Relaxed structures from a DFT study of P at the coincidence interface of Rh(111) with N-terminated wurtzite AlN(000-1)

They can include metastable forms and reference structures, such as a clean host or a free molecule. Learned potentials proposed many of the starting structures, and made any amorphous part.

A periodic cell (Al36N36PRh83), relaxed in r2SCAN with the first 30 atoms held:
156
Lattice="8.0621 4.6547 0 -8.0621 4.6547 0 0 0 25.6194" pbc="T T T"
N -0.891 1.541 21.264
N -3.59 3.099 21.264
N 1.785 3.099 21.264
N -6.266 4.657 21.264
N -0.891 4.657 21.264
N 4.484 4.657 21.264
N -3.579 6.196 21.264
N 1.796 6.196 21.264
N -0.902 7.754 21.264
Al -2.676 1.566 21.894
Al 2.699 1.566 21.894
Al -0.02 3.099 21.894
Al 5.354 3.098 21.894
Al -2.676 4.632 21.894
Al 2.699 4.632 21.894
Al 0.011 6.221 21.894
Al 2.667 7.753 21.894
Al 0.012 9.287 21.894
Rh -1.791 3.099 24.238
Rh 3.584 3.099 24.238
Rh 0.897 7.754 24.238
Rh -0.451 0.773 24.287
Rh -4.474 3.101 24.287
Rh 0.9 3.101 24.287
Rh -5.821 5.422 24.287
Rh -3.138 5.429 24.287
Rh -0.447 5.422 24.287
Rh 2.237 5.428 24.287
Rh 4.928 5.422 24.287
Rh -1.787 7.756 24.287
Rh -3.123 2.304 0.84
Rh -0.44 2.342 0.84
Rh 2.252 2.307 0.838
Rh -7.187 4.647 0.84
Rh -1.814 4.647 0.84
Rh 3.562 4.646 0.837
Rh -3.13 6.996 0.838
Rh -0.437 6.96 0.84
Rh 2.247 6.995 0.841
Rh 0.896 4.649 0.852
Rh 6.269 4.648 0.852
Rh -4.48 4.65 0.852
Rh -1.784 1.548 3.022
Rh 0.893 1.546 3.021
Rh -5.827 3.879 3.024
Rh -3.137 3.866 3.021
Rh -0.453 3.879 3.022
Rh 2.237 3.868 3.022
Rh 4.923 3.88 3.022
Rh -4.472 6.201 3.022
Rh -1.789 6.201 3.021
Rh 0.902 6.202 3.024
Rh 3.583 6.204 3.021
Rh -0.45 8.522 3.024
Rh -0.446 0.772 5.217
Rh -4.48 3.094 5.218
Rh -1.793 3.097 5.215
Rh 0.896 3.095 5.213
Rh 3.582 3.097 5.212
Rh -5.829 5.421 5.215
Rh -3.135 5.427 5.213
Rh -0.452 5.426 5.217
Rh 2.237 5.431 5.215
Rh 4.923 5.424 5.213
Rh -1.788 7.75 5.215
Rh 0.894 7.752 5.224
Rh -3.135 2.314 7.408
Rh -0.443 2.326 7.408
Rh 2.235 2.316 7.39
Rh -4.476 4.626 7.388
Rh -7.162 4.65 7.424
Rh -1.8 4.651 7.409
Rh 0.873 4.657 7.389
Rh 3.579 4.655 7.39
Rh 6.287 4.664 7.389
Rh -3.129 6.976 7.39
Rh -0.453 6.98 7.424
Rh 2.236 6.971 7.423
Rh -1.736 1.54 9.598
Rh 0.904 1.539 9.643
Rh -3.169 3.826 9.597
Rh -5.832 3.909 9.612
Rh -0.474 3.925 9.598
Rh 2.202 3.857 9.554
Rh 4.929 3.912 9.553
Rh -4.447 6.176 9.554
Rh -1.793 6.212 9.643
Rh 0.93 6.188 9.614
Rh 3.571 6.195 9.643
Rh -0.477 8.502 9.613
P 3.58 3.097 11.331
Rh -1.795 3.097 11.68
Rh 0.893 7.752 11.696
Rh -0.357 0.637 11.802
Rh -4.644 3.082 11.803
Rh 0.701 3.113 11.829
Rh -3.056 5.249 11.829
Rh -0.383 5.573 11.803
Rh 5.035 5.582 11.829
Rh 2.49 5.062 11.862
Rh -5.637 5.826 11.863
Rh -2.237 7.714 11.862
N -0.005 0.005 13.818
N -0.009 6.191 13.819
N 2.698 7.75 13.819
N 0.025 3.098 13.855
N -2.702 4.671 13.855
N 2.681 4.669 13.919
N -5.39 6.186 13.919
N 5.361 6.177 13.855
N -2.669 7.747 13.919
Al -0.897 1.547 14.377
Al -3.583 3.097 14.378
Al 1.802 3.102 14.419
Al -6.275 4.64 14.386
Al -0.898 4.648 14.378
Al 4.476 4.637 14.419
Al -3.594 6.208 14.419
Al 1.784 6.208 14.386
Al -0.888 7.754 14.386
N -0.897 1.55 16.288
N -3.58 3.097 16.288
N 1.794 3.099 16.319
N -6.277 4.637 16.296
N -0.899 4.647 16.288
N 4.478 4.646 16.319
N -3.586 6.203 16.319
N 1.784 6.212 16.296
N -0.883 7.754 16.296
Al -0.001 3.099 16.878
Al -2.688 4.648 16.878
Al 2.684 4.656 16.881
Al -5.379 6.195 16.881
Al -0.001 6.2 16.88
Al 5.376 6.202 16.878
Al -2.681 7.752 16.881
Al 2.688 7.752 16.88
Al -0.001 9.306 16.88
N -2.685 1.55 18.779
N -0.003 3.099 18.779
N -2.686 4.647 18.779
N 2.687 4.652 18.782
N -5.376 6.2 18.782
N 0 6.201 18.779
N -2.685 7.753 18.782
N 2.688 7.753 18.779
N 0 9.305 18.779
Al -0.895 1.546 19.363
Al -3.584 3.098 19.363
Al 1.789 3.099 19.359
Al -6.269 4.651 19.363
Al -0.895 4.651 19.363
Al 4.481 4.653 19.359
Al -3.582 6.199 19.359
Al 1.793 6.2 19.363
Al -0.897 7.753 19.363

A periodic cell (Al36N36PRh83), relaxed in r2SCAN with the first 30 atoms held:
156
Lattice="8.0621 4.6547 0 -8.0621 4.6547 0 0 0 25.6194" pbc="T T T"
N -0.891 1.541 21.264
N -3.59 3.099 21.264
N 1.785 3.099 21.264
N -6.266 4.657 21.264
N -0.891 4.657 21.264
N 4.484 4.657 21.264
N -3.579 6.196 21.264
N 1.796 6.196 21.264
N -0.902 7.754 21.264
Al -2.676 1.566 21.894
Al 2.699 1.566 21.894
Al -0.02 3.099 21.894
Al 5.354 3.098 21.894
Al -2.676 4.632 21.894
Al 2.699 4.632 21.894
Al 0.011 6.221 21.894
Al 2.667 7.753 21.894
Al 0.012 9.287 21.894
Rh -1.791 3.099 24.238
Rh 3.584 3.099 24.238
Rh 0.897 7.754 24.238
Rh -0.451 0.773 24.287
Rh -4.474 3.101 24.287
Rh 0.9 3.101 24.287
Rh -5.821 5.422 24.287
Rh -3.138 5.429 24.287
Rh -0.447 5.422 24.287
Rh 2.237 5.428 24.287
Rh 4.928 5.422 24.287
Rh -1.787 7.756 24.287
Rh -3.081 2.306 0.838
Rh -0.4 2.34 0.839
Rh 2.291 2.305 0.838
Rh -7.146 4.646 0.841
Rh -1.771 4.645 0.841
Rh 3.603 4.645 0.841
Rh -3.088 6.994 0.843
Rh -0.395 6.958 0.84
Rh 2.286 6.993 0.842
Rh -4.438 4.647 0.855
Rh 0.935 4.646 0.852
Rh 6.312 4.649 0.853
Rh -1.71 1.545 3.025
Rh 0.973 1.544 3.019
Rh -5.751 3.875 3.026
Rh -3.063 3.866 3.027
Rh -0.377 3.878 3.026
Rh 2.313 3.865 3.025
Rh 4.999 3.878 3.023
Rh -4.396 6.197 3.03
Rh -1.716 6.203 3.021
Rh 0.977 6.202 3.027
Rh 3.659 6.2 3.021
Rh -0.376 8.52 3.025
Rh -0.341 0.773 5.218
Rh -4.37 3.094 5.226
Rh -1.69 3.094 5.222
Rh 1.003 3.092 5.216
Rh 3.69 3.095 5.215
Rh -5.711 5.419 5.221
Rh -3.028 5.424 5.222
Rh -0.343 5.423 5.216
Rh 2.348 5.425 5.22
Rh 5.036 5.426 5.212
Rh 1 7.746 5.215
Rh -1.685 7.752 5.225
Rh -2.997 2.325 7.432
Rh -0.318 2.317 7.402
Rh 2.378 2.314 7.394
Rh -7.032 4.627 7.383
Rh -4.342 4.643 7.433
Rh 6.42 4.648 7.42
Rh -1.664 4.656 7.393
Rh 1.04 4.654 7.399
Rh 3.749 4.66 7.382
Rh -3.002 6.973 7.414
Rh -0.315 6.967 7.42
Rh 2.377 6.968 7.417
Rh 2.453 3.849 9.544
Rh 1.04 1.52 9.574
Rh -1.605 1.564 9.649
Rh -2.957 3.832 9.646
Rh -5.666 3.908 9.588
Rh -0.287 3.903 9.562
Rh 5.121 3.925 9.582
Rh -4.278 6.169 9.631
Rh -1.649 6.175 9.623
Rh 1.089 6.19 9.622
Rh 3.747 6.188 9.634
Rh -0.277 8.471 9.631
P 1.193 3.086 11.323
Rh -4.42 3.1 11.748
Rh 3.927 3.122 11.745
Rh -1.666 7.748 11.749
Rh 1.159 7.75 11.73
Rh 2.338 5.13 11.837
Rh -2.874 5.204 11.825
Rh 5.162 5.65 11.829
Rh -5.699 5.752 11.838
Rh -0.255 0.581 11.856
Rh -0.262 5.593 11.854
Rh -0.974 3.055 11.96
N 5.242 3.093 13.74
N 2.559 7.753 13.748
N 2.537 1.545 13.889
N -0.207 3.093 13.943
N -2.83 4.68 13.866
N 2.535 4.655 13.884
N 7.93 4.675 13.89
N -0.133 6.17 13.887
N 5.233 6.171 13.869
Al -1.052 1.531 14.449
Al -3.703 3.099 14.364
Al 1.618 3.099 14.379
Al -6.391 4.644 14.382
Al 4.339 4.634 14.374
Al -1.052 4.656 14.439
Al -3.724 6.212 14.378
Al 1.669 6.208 14.387
Al -1.018 7.75 14.37
N -1.003 1.537 16.339
N -3.68 3.097 16.276
N 1.679 3.098 16.291
N -6.365 4.635 16.292
N 4.378 4.634 16.285
N -1.004 4.656 16.335
N -3.683 6.214 16.287
N 1.697 6.215 16.293
N -0.998 7.751 16.278
Al 2.588 1.548 16.865
Al -0.103 3.098 16.888
Al 5.282 3.097 16.883
Al 2.588 4.647 16.865
Al 7.972 4.641 16.88
Al -2.792 4.655 16.881
Al -0.092 6.206 16.879
Al 5.269 6.194 16.882
Al 2.6 7.753 16.884
N 2.632 1.548 18.77
N -0.056 3.098 18.786
N 5.322 3.098 18.779
N -2.748 4.649 18.78
N 2.633 4.648 18.77
N 8.011 4.644 18.779
N -0.051 6.206 18.779
N 5.314 6.202 18.78
N 2.636 7.753 18.78
Al -0.946 1.542 19.358
Al -3.635 3.098 19.367
Al 1.739 3.098 19.36
Al -6.317 4.652 19.361
Al -0.946 4.654 19.359
Al 4.428 4.651 19.363
Al -3.634 6.2 19.362
Al 1.745 6.199 19.361
Al -0.946 7.753 19.367

A periodic cell (Al36N36PRh83), relaxed in r2SCAN with the first 30 atoms held:
156
Lattice="8.0621 4.6547 0 -8.0621 4.6547 0 0 0 25.6194" pbc="T T T"
N -0.891 1.541 21.264
N -3.59 3.099 21.264
N 1.785 3.099 21.264
N -6.266 4.657 21.264
N -0.891 4.657 21.264
N 4.484 4.657 21.264
N -3.579 6.196 21.264
N 1.796 6.196 21.264
N -0.902 7.754 21.264
Al -2.676 1.566 21.894
Al 2.699 1.566 21.894
Al -0.02 3.099 21.894
Al 5.354 3.098 21.894
Al -2.676 4.632 21.894
Al 2.699 4.632 21.894
Al 0.011 6.221 21.894
Al 2.667 7.753 21.894
Al 0.012 9.287 21.894
Rh -1.791 3.099 24.238
Rh 3.584 3.099 24.238
Rh 0.897 7.754 24.238
Rh -0.451 0.773 24.287
Rh -4.474 3.101 24.287
Rh 0.9 3.101 24.287
Rh -5.821 5.422 24.287
Rh -3.138 5.429 24.287
Rh -0.447 5.422 24.287
Rh 2.237 5.428 24.287
Rh 4.928 5.422 24.287
Rh -1.787 7.756 24.287
Rh -3.124 2.307 0.843
Rh -0.443 2.34 0.843
Rh 2.25 2.307 0.843
Rh -7.186 4.647 0.843
Rh -1.814 4.647 0.843
Rh 3.563 4.647 0.843
Rh -3.129 6.997 0.844
Rh -0.435 6.96 0.843
Rh 2.245 6.995 0.844
Rh -4.48 4.649 0.856
Rh 0.894 4.65 0.856
Rh 6.269 4.649 0.856
Rh -1.792 1.547 3.029
Rh 0.894 1.547 3.022
Rh -5.825 3.875 3.029
Rh -3.133 3.866 3.04
Rh -0.451 3.88 3.026
Rh 2.238 3.873 3.029
Rh 4.917 3.875 3.04
Rh -4.475 6.199 3.026
Rh -1.794 6.202 3.027
Rh 0.899 6.208 3.04
Rh 3.581 6.201 3.027
Rh -0.453 8.524 3.026
Rh -0.45 0.773 5.219
Rh -4.487 3.095 5.234
Rh -1.797 3.098 5.222
Rh 0.895 3.096 5.219
Rh 3.582 3.099 5.222
Rh -5.828 5.424 5.218
Rh -3.14 5.427 5.228
Rh -0.452 5.422 5.229
Rh 2.241 5.422 5.233
Rh 4.924 5.431 5.234
Rh 0.893 7.749 5.222
Rh -1.792 7.753 5.229
Rh -3.137 2.323 7.436
Rh -0.438 2.316 7.387
Rh 2.225 2.315 7.387
Rh -4.488 4.648 7.436
Rh 0.898 4.645 7.436
Rh 3.581 4.647 7.437
Rh -7.17 4.663 7.387
Rh -1.802 4.651 7.414
Rh 6.269 4.656 7.436
Rh -3.134 6.983 7.413
Rh -0.449 6.97 7.414
Rh 2.236 6.978 7.437
Rh -1.592 1.544 9.617
Rh 2.132 3.7 9.615
Rh -3.167 3.842 9.608
Rh -0.486 3.926 9.6
Rh 4.91 3.914 9.609
Rh -5.925 4.05 9.616
Rh -4.421 6.204 9.601
Rh -1.796 6.201 9.629
Rh 0.934 6.191 9.609
Rh 3.58 6.201 9.63
Rh -0.478 8.473 9.6
P 0.892 1.546 10.137
Rh -1.812 3.089 11.7
Rh 3.578 3.11 11.7
Rh 0.904 7.742 11.699
Rh -4.598 3.103 11.79
Rh -3.063 5.313 11.816
Rh 2.289 5.322 11.79
Rh -0.394 5.548 11.817
Rh 4.984 5.522 11.79
Rh -1.931 7.744 11.817
Rh -0.422 0.64 11.863
Rh 0.763 3.138 11.861
Rh -5.731 5.514 11.862
N -5.357 3.098 13.829
N -2.698 4.668 13.837
N 2.678 4.663 13.828
N -0.012 6.182 13.838
N 5.367 6.186 13.829
N -2.665 7.752 13.839
N -0.008 0.014 13.864
N 0.022 3.095 13.864
N -5.388 6.183 13.863
Al -0.902 1.555 14.395
Al -3.58 3.097 14.369
Al 1.802 3.098 14.395
Al -6.275 4.639 14.395
Al -0.9 4.643 14.38
Al 4.477 4.646 14.369
Al -3.586 6.208 14.38
Al 1.79 6.203 14.369
Al -0.888 7.751 14.381
N -0.901 1.552 16.298
N -3.576 3.098 16.282
N 1.8 3.099 16.298
N -6.273 4.642 16.298
N -0.9 4.644 16.289
N 4.476 4.644 16.282
N -3.585 6.207 16.288
N 1.789 6.206 16.281
N -0.888 7.751 16.289
Al 0.002 3.1 16.875
Al -2.689 4.651 16.87
Al 2.688 4.654 16.872
Al -5.374 6.199 16.875
Al 0 6.198 16.87
Al 5.371 6.199 16.872
Al 2.691 7.75 16.871
Al -2.685 7.754 16.87
Al -0.002 9.305 16.875
N 0 3.099 18.776
N -2.687 4.649 18.773
N 2.689 4.651 18.773
N -5.373 6.201 18.776
N 0.001 6.201 18.773
N 5.374 6.202 18.773
N -2.687 7.754 18.773
N 2.688 7.752 18.773
N 0 9.304 18.776
Al -0.895 1.545 19.359
Al -3.585 3.098 19.36
Al 1.791 3.099 19.359
Al -6.269 4.651 19.36
Al -0.894 4.652 19.36
Al 4.481 4.652 19.36
Al -3.581 6.2 19.359
Al 1.793 6.2 19.36
Al -0.897 7.753 19.359

A periodic cell (Al36N36PRh83), relaxed in r2SCAN with the first 30 atoms held:
156
Lattice="8.0621 4.6547 0 -8.0621 4.6547 0 0 0 25.6194" pbc="T T T"
N -0.891 1.541 21.264
N -3.59 3.099 21.264
N 1.785 3.099 21.264
N -6.266 4.657 21.264
N -0.891 4.657 21.264
N 4.484 4.657 21.264
N -3.579 6.196 21.264
N 1.796 6.196 21.264
N -0.902 7.754 21.264
Al -2.676 1.566 21.894
Al 2.699 1.566 21.894
Al -0.02 3.099 21.894
Al 5.354 3.098 21.894
Al -2.676 4.632 21.894
Al 2.699 4.632 21.894
Al 0.011 6.221 21.894
Al 2.667 7.753 21.894
Al 0.012 9.287 21.894
Rh -1.791 3.099 24.238
Rh 3.584 3.099 24.238
Rh 0.897 7.754 24.238
Rh -0.451 0.773 24.287
Rh -4.474 3.101 24.287
Rh 0.9 3.101 24.287
Rh -5.821 5.422 24.287
Rh -3.138 5.429 24.287
Rh -0.447 5.422 24.287
Rh 2.237 5.428 24.287
Rh 4.928 5.422 24.287
Rh -1.787 7.756 24.287
Rh -3.125 2.307 0.845
Rh -0.443 2.342 0.846
Rh 2.25 2.307 0.846
Rh -7.189 4.647 0.844
Rh -1.812 4.647 0.844
Rh 3.56 4.648 0.846
Rh -3.131 6.995 0.844
Rh -0.437 6.962 0.845
Rh 2.245 6.995 0.845
Rh 0.893 4.649 0.857
Rh 6.269 4.649 0.857
Rh -4.48 4.651 0.858
Rh -1.791 1.547 3.03
Rh 0.894 1.549 3.025
Rh -5.829 3.88 3.032
Rh -3.141 3.867 3.03
Rh -0.454 3.878 3.036
Rh 2.236 3.868 3.033
Rh 4.922 3.88 3.032
Rh -4.469 6.199 3.043
Rh -1.794 6.204 3.023
Rh 0.897 6.203 3.029
Rh 3.574 6.199 3.037
Rh -0.452 8.531 3.041
Rh -0.452 0.773 5.231
Rh -4.483 3.102 5.229
Rh -1.794 3.098 5.228
Rh 0.887 3.1 5.231
Rh 3.576 3.103 5.229
Rh -5.835 5.429 5.229
Rh -3.138 5.427 5.231
Rh -0.454 5.424 5.227
Rh 2.232 5.426 5.234
Rh 4.925 5.427 5.229
Rh -1.799 7.748 5.232
Rh 0.892 7.75 5.229
Rh -3.144 2.326 7.416
Rh -0.458 2.325 7.435
Rh 2.225 2.329 7.421
Rh -7.169 4.646 7.418
Rh -1.782 4.633 7.423
Rh 0.871 4.641 7.44
Rh 6.264 4.642 7.434
Rh -4.487 4.658 7.432
Rh 3.579 4.653 7.426
Rh -3.142 6.971 7.426
Rh -0.46 6.975 7.417
Rh 2.237 6.974 7.423
Rh -1.757 1.548 9.591
Rh 0.875 1.547 9.611
Rh -5.829 3.928 9.606
Rh -3.161 3.852 9.595
Rh 2.163 3.852 9.612
Rh 4.911 3.913 9.614
Rh -1.755 6.126 9.633
Rh -4.436 6.22 9.611
Rh 0.923 6.204 9.626
Rh 3.578 6.214 9.63
Rh -0.467 8.505 9.607
P -0.347 4.135 9.977
Rh -1.734 3.145 11.65
Rh 3.585 3.115 11.706
Rh 0.905 7.813 11.72
Rh -0.404 0.698 11.794
Rh -4.603 3.113 11.805
Rh 0.809 3.117 11.8
Rh -3.079 5.337 11.809
Rh 2.321 5.35 11.822
Rh -5.747 5.543 11.807
Rh 4.988 5.576 11.804
Rh -1.911 7.78 11.809
Rh -0.388 5.627 11.86
N -0.004 0.012 13.82
N -5.354 3.1 13.833
N 0.018 3.099 13.82
N -2.694 4.671 13.831
N 2.683 4.671 13.838
N -5.386 6.192 13.831
N 5.362 6.186 13.829
N -2.661 7.756 13.831
N -0.008 6.178 13.889
Al -0.899 1.553 14.364
Al -3.574 3.102 14.369
Al 1.796 3.105 14.376
Al -6.27 4.649 14.372
Al -0.9 4.638 14.386
Al 4.481 4.646 14.374
Al -3.584 6.211 14.372
Al 1.793 6.209 14.386
Al -0.885 7.756 14.381
N -0.897 1.552 16.276
N -3.575 3.1 16.28
N 1.798 3.1 16.283
N -6.272 4.646 16.281
N -0.9 4.639 16.293
N 4.478 4.644 16.283
N -3.585 6.209 16.282
N 1.794 6.209 16.292
N -0.888 7.757 16.288
Al 0.001 0 16.869
Al -5.369 3.101 16.869
Al 0.002 3.096 16.871
Al -2.689 4.652 16.87
Al 2.689 4.653 16.87
Al -5.375 6.201 16.867
Al 0 6.199 16.865
Al 5.375 6.2 16.865
Al -2.683 7.754 16.87
N 0.001 3.097 18.773
N 2.689 4.65 18.773
N -2.687 4.651 18.772
N -5.373 6.203 18.77
N 0.001 6.202 18.77
N 5.376 6.203 18.769
N -2.686 7.753 18.772
N 2.689 7.755 18.772
N 0.002 9.306 18.771
Al -0.894 1.545 19.36
Al -3.584 3.099 19.359
Al 1.791 3.099 19.359
Al -6.268 4.653 19.359
Al -0.894 4.652 19.358
Al 4.482 4.653 19.358
Al -3.581 6.201 19.359
Al 1.793 6.201 19.357
Al -0.896 7.753 19.357

A periodic cell (Al36N36PRh84), relaxed in r2SCAN with the first 30 atoms held:
157
Lattice="8.0621 4.6547 0 -8.0621 4.6547 0 0 0 25.6194" pbc="T T T"
N -0.891 1.541 21.264
N -3.59 3.099 21.264
N 1.785 3.099 21.264
N -6.266 4.657 21.264
N -0.891 4.657 21.264
N 4.484 4.657 21.264
N -3.579 6.196 21.264
N 1.796 6.196 21.264
N -0.902 7.754 21.264
Al -2.676 1.566 21.894
Al 2.699 1.566 21.894
Al -0.02 3.099 21.894
Al 5.354 3.098 21.894
Al -2.676 4.632 21.894
Al 2.699 4.632 21.894
Al 0.011 6.221 21.894
Al 2.667 7.753 21.894
Al 0.012 9.287 21.894
Rh -1.791 3.099 24.238
Rh 3.584 3.099 24.238
Rh 0.897 7.754 24.238
Rh -0.451 0.773 24.287
Rh -4.474 3.101 24.287
Rh 0.9 3.101 24.287
Rh -5.821 5.422 24.287
Rh -3.138 5.429 24.287
Rh -0.447 5.422 24.287
Rh 2.237 5.428 24.287
Rh 4.928 5.422 24.287
Rh -1.787 7.756 24.287
Rh -3.126 2.302 0.827
Rh -0.445 2.336 0.827
Rh 2.247 2.302 0.828
Rh -7.192 4.642 0.827
Rh -4.485 4.645 0.842
Rh -1.817 4.64 0.826
Rh 0.891 4.644 0.84
Rh 3.558 4.643 0.83
Rh 6.266 4.644 0.841
Rh -3.134 6.99 0.831
Rh -0.44 6.954 0.83
Rh 2.241 6.992 0.831
Rh -1.792 1.537 3.004
Rh 0.889 1.537 2.999
Rh -5.838 3.873 3.005
Rh -3.148 3.859 3.002
Rh -0.459 3.871 3.006
Rh 2.231 3.86 3.006
Rh 4.915 3.869 3.003
Rh -4.483 6.192 3.007
Rh -1.801 6.191 2.997
Rh 0.895 6.192 3.003
Rh 3.573 6.193 3
Rh -0.458 8.512 3.003
Rh -0.452 0.753 5.182
Rh -4.497 3.087 5.186
Rh -1.804 3.088 5.18
Rh 0.89 3.082 5.181
Rh 3.573 3.083 5.194
Rh -5.826 5.409 5.206
Rh -3.146 5.411 5.188
Rh -0.459 5.413 5.183
Rh 2.231 5.413 5.194
Rh 4.913 5.411 5.181
Rh -1.804 7.727 5.184
Rh 0.888 7.742 5.193
Rh -3.169 2.339 7.333
Rh -0.463 2.304 7.339
Rh 6.278 4.58 7.331
Rh 2.221 2.319 7.382
Rh -7.181 4.627 7.385
Rh -4.497 4.637 7.413
Rh -1.815 4.635 7.359
Rh 0.909 4.633 7.362
Rh 3.584 4.638 7.373
Rh -0.462 6.944 7.373
Rh -3.156 6.95 7.374
Rh 2.225 6.961 7.373
Rh -1.954 1.43 9.386
Rh -0.473 3.997 9.492
Rh 0.928 1.488 9.551
Rh -3.168 3.832 9.602
Rh 4.889 3.844 9.56
Rh -5.85 3.875 9.596
Rh 2.214 3.852 9.577
Rh -4.474 6.184 9.581
Rh -1.829 6.192 9.599
Rh 0.918 6.179 9.553
Rh 3.539 6.202 9.585
Rh -0.487 8.464 9.595
P -0.72 2.325 10.893
Rh 3.576 3.102 11.674
Rh 4.982 5.495 11.731
Rh 0.938 7.655 11.66
Rh -4.608 3.115 11.839
Rh -3.121 5.404 11.757
Rh 2.315 5.369 11.791
Rh -5.745 5.519 11.835
Rh -0.43 5.532 11.814
Rh -1.935 7.741 11.824
Rh -0.323 0.465 11.986
Rh 0.899 3.208 12.011
Rh -2.028 3.189 12.357
N 2.688 4.676 13.841
N -2.66 1.6 13.862
N -5.357 3.103 13.875
N -2.683 4.659 13.898
N -5.373 6.182 13.873
N -0.007 6.198 13.86
N -2.65 7.767 13.856
N -0.009 0.026 13.98
N 0.049 3.122 13.995
Al -6.261 4.649 14.422
Al 4.495 4.67 14.351
Al -3.576 6.222 14.384
Al 1.787 6.209 14.391
Al -0.883 7.753 14.42
Al -0.873 1.57 14.489
Al -3.623 3.115 14.486
Al 1.846 3.1 14.455
Al -0.869 4.683 14.462
N 1.826 3.108 16.34
N -6.26 4.652 16.327
N -0.89 4.663 16.347
N 4.493 4.668 16.274
N -3.573 6.216 16.296
N 1.795 6.214 16.305
N -0.882 7.756 16.324
N -0.892 1.568 16.364
N -3.577 3.109 16.353
Al -2.683 1.552 16.912
Al 0.021 3.115 16.91
Al 5.383 3.112 16.879
Al -8.053 4.655 16.9
Al -2.68 4.67 16.907
Al 2.708 4.67 16.889
Al -5.356 6.202 16.901
Al 0.011 6.214 16.908
Al 2.684 7.758 16.91
N -2.684 1.551 18.798
N -5.373 3.102 18.797
N 0.01 3.107 18.798
N 5.376 3.107 18.778
N -8.055 4.654 18.793
N -2.683 4.658 18.796
N 2.699 4.659 18.784
N -5.365 6.205 18.792
N 0.009 6.21 18.797
Al -0.887 1.551 19.369
Al -3.582 3.105 19.372
Al 1.8 3.105 19.368
Al -6.265 4.657 19.372
Al -0.888 4.659 19.372
Al 4.486 4.656 19.374
Al -3.576 6.208 19.372
Al 1.799 6.203 19.375
Al -0.895 7.76 19.369
